Relaxed structures: Pnma SrV2O6(100) on P63/mmc MoTe2(0001)

1 cell of SrV2O6(100) on 4 of MoTe2(0001), with [010] along [11-20]; the film is strained by −2.0% and −2.7% in the plane and +2.6% along its normal. The learned potential PET-MAD placed the film on the substrate, for up to three pairs of terminations. DFT then relaxed up to 6 Å on each side of the interface, with the rest of the substrate held and the rest of the film rigid, and the same atoms of each slab alone.

The interface (16 Mo, 48 O, 8 Sr, 32 Te and 16 V atoms), relaxed in r2SCAN+rVV10:
120
Lattice="3.5458 0 0 0 12.2831 0 0 0 64" pbc="T T F"
Te 1.768 1.024 6.995
Te 3.541 4.094 6.995
Te 1.768 7.165 6.995
Te 3.541 10.236 6.995
Mo 3.539 2.048 8.785
Mo 1.766 5.119 8.785
Mo 3.539 8.19 8.785
Mo 1.766 11.26 8.785
Te 1.767 1.024 10.579
Te 3.54 4.094 10.579
Te 1.767 7.165 10.579
Te 3.54 10.236 10.579
Te 0 2.047 14.057
Te 1.773 5.118 14.057
Te 0 8.189 14.057
Te 1.773 11.259 14.057
Mo 1.773 1.024 15.852
Mo 0 4.094 15.852
Mo 1.773 7.165 15.852
Mo 0 10.236 15.852
Te 0 2.047 17.647
Te 1.773 5.118 17.647
Te 0 8.189 17.647
Te 1.773 11.259 17.647
Te 1.773 1.024 21.176
Te 0 4.094 21.176
Te 1.773 7.165 21.176
Te 0 10.236 21.176
Mo 0 2.047 22.972
Mo 1.773 5.118 22.972
Mo 0 8.189 22.972
Mo 1.773 11.259 22.972
Te 1.773 1.024 24.767
Te 0 4.094 24.767
Te 1.773 7.165 24.767
Te 0 10.236 24.767
Te 0.004 2.04 28.223
Te 1.776 5.107 28.21
Te 0.004 8.17 28.198
Te 1.778 11.266 28.194
Mo 1.777 1.016 30.012
Mo 0.003 4.093 30.001
Mo 1.777 7.155 29.994
Mo 0.005 10.223 29.967
Te 0.004 2.054 31.801
Te 1.776 5.114 31.797
Te 0.004 8.19 31.782
Te 1.778 11.223 31.765
O 0.012 12.227 34.09
V 0.014 0.264 35.649
O 0.014 1.931 35.877
O 1.787 12.075 36.089
O 0.015 5.08 36.698
Sr 1.788 3.292 37.003
O 0.014 11.547 37.564
O 0.015 7.521 37.806
V 0.015 5.925 38.13
V 1.787 11.99 38.053
O 1.787 1.237 38.526
O 1.788 5.599 38.66
O 0.015 3.397 38.881
Sr 0.015 9.334 39.477
O 1.788 11.005 39.451
O 0.015 5.79 40.278
O 1.788 7.875 40.397
V 0.015 3.2 40.526
V 1.788 6.249 40.694
O 0.015 1.583 40.867
O 1.788 3.706 40.908
O 0.016 10.54 41.627
Sr 1.789 0.055 41.887
O 1.789 6.066 42.345
O 0.015 3.942 42.517
O 0.015 8.222 42.775
V 1.788 3.632 43.019
V 0.016 9.772 43.139
O 1.786 2.082 43.382
O 1.789 10.082 43.641
O 0.016 12.214 43.811
Sr 0.015 6.196 44.27
O 1.788 4.399 44.532
O 1.789 7.755 45.275
O 0.016 9.829 45.254
V 0.015 0.098 45.472
V 1.789 9.348 45.643
O 0.014 1.692 45.839
O 1.788 11.899 45.863
O 0.015 5.042 46.589
Sr 1.788 3.247 46.848
O 1.788 9.517 47.304
O 0.016 11.647 47.471
O 0.016 7.366 47.719
V 1.789 11.956 47.977
V 0.014 5.819 48.095
O 1.791 1.221 48.35
O 1.787 5.508 48.6
O 0.015 3.369 48.769
Sr 0.016 9.389 49.228
O 1.789 11.183 49.486
O 0.015 5.751 50.193
O 1.789 7.864 50.24
V 0.015 3.18 50.421
V 1.787 6.249 50.579
O 0.016 1.562 50.724
O 1.787 3.643 50.822
Sr 1.788 0.074 51.679
O 0.015 10.708 51.654
O 1.788 6.05 52.214
O 0.014 3.849 52.434
O 0.019 8.227 52.629
V 1.787 3.525 52.975
V 0.014 9.759 53.089
O 1.788 1.931 53.3
O 1.787 10.223 53.534
Sr 0.014 6.189 54.119
O 1.788 4.37 54.404
O 0.015 9.687 55.065
O 1.787 7.527 55.197
V 1.787 9.185 55.528
O 1.785 9.386 57.084

The strained slab of Pnma SrV2O6(100) alone (48 O, 8 Sr and 16 V atoms), relaxed in r2SCAN+rVV10:
72
Lattice="3.5458 0 0 0 12.2831 0 0 0 38.4" pbc="T T F"
O 0.017 0.027 7.668
V 0.018 0.26 9.222
O 0.018 1.923 9.541
O 1.79 12.056 9.692
O 0.018 5.067 10.355
Sr 1.791 3.256 10.619
O 0.018 11.507 11.204
O 0.018 7.506 11.458
V 1.791 11.971 11.661
V 0.018 5.911 11.782
O 1.791 1.218 12.136
O 1.791 5.592 12.326
O 0.018 3.385 12.534
Sr 0.018 9.358 13.08
O 1.79 11.005 13.086
O 0.018 5.79 13.936
O 1.791 7.882 14.047
V 0.018 3.187 14.171
V 1.791 6.259 14.334
O 0.018 1.571 14.506
O 1.791 3.685 14.557
O 0.019 10.534 15.267
Sr 1.792 0.049 15.527
O 1.792 6.059 15.985
O 0.018 3.935 16.157
O 0.018 8.216 16.415
V 1.791 3.626 16.659
V 0.019 9.766 16.779
O 1.789 2.076 17.022
O 1.792 10.076 17.281
O 0.019 12.208 17.451
Sr 0.018 6.19 17.91
O 1.791 4.393 18.172
O 1.791 7.748 18.915
O 0.019 9.823 18.894
V 0.018 0.092 19.112
V 1.792 9.342 19.283
O 0.017 1.686 19.479
O 1.791 11.893 19.503
O 0.018 5.035 20.229
Sr 1.79 3.241 20.488
O 1.791 9.511 20.944
O 0.019 11.641 21.111
O 0.019 7.36 21.359
V 1.792 11.95 21.617
V 0.017 5.813 21.735
O 1.794 1.215 21.99
O 1.79 5.502 22.24
O 0.018 3.363 22.409
Sr 0.018 9.382 22.868
O 1.792 11.177 23.126
O 0.017 5.745 23.833
O 1.792 7.858 23.88
V 0.017 3.174 24.061
V 1.789 6.243 24.219
O 0.019 1.556 24.364
O 1.79 3.636 24.462
Sr 1.79 0.068 25.319
O 0.018 10.702 25.294
O 1.791 6.044 25.854
O 0.017 3.843 26.074
O 0.021 8.22 26.269
V 1.789 3.519 26.615
V 0.017 9.753 26.729
O 1.791 1.925 26.94
O 1.79 10.217 27.174
Sr 0.016 6.183 27.759
O 1.791 4.364 28.044
O 0.018 9.681 28.705
O 1.79 7.521 28.837
V 1.79 9.179 29.168
O 1.788 9.38 30.724
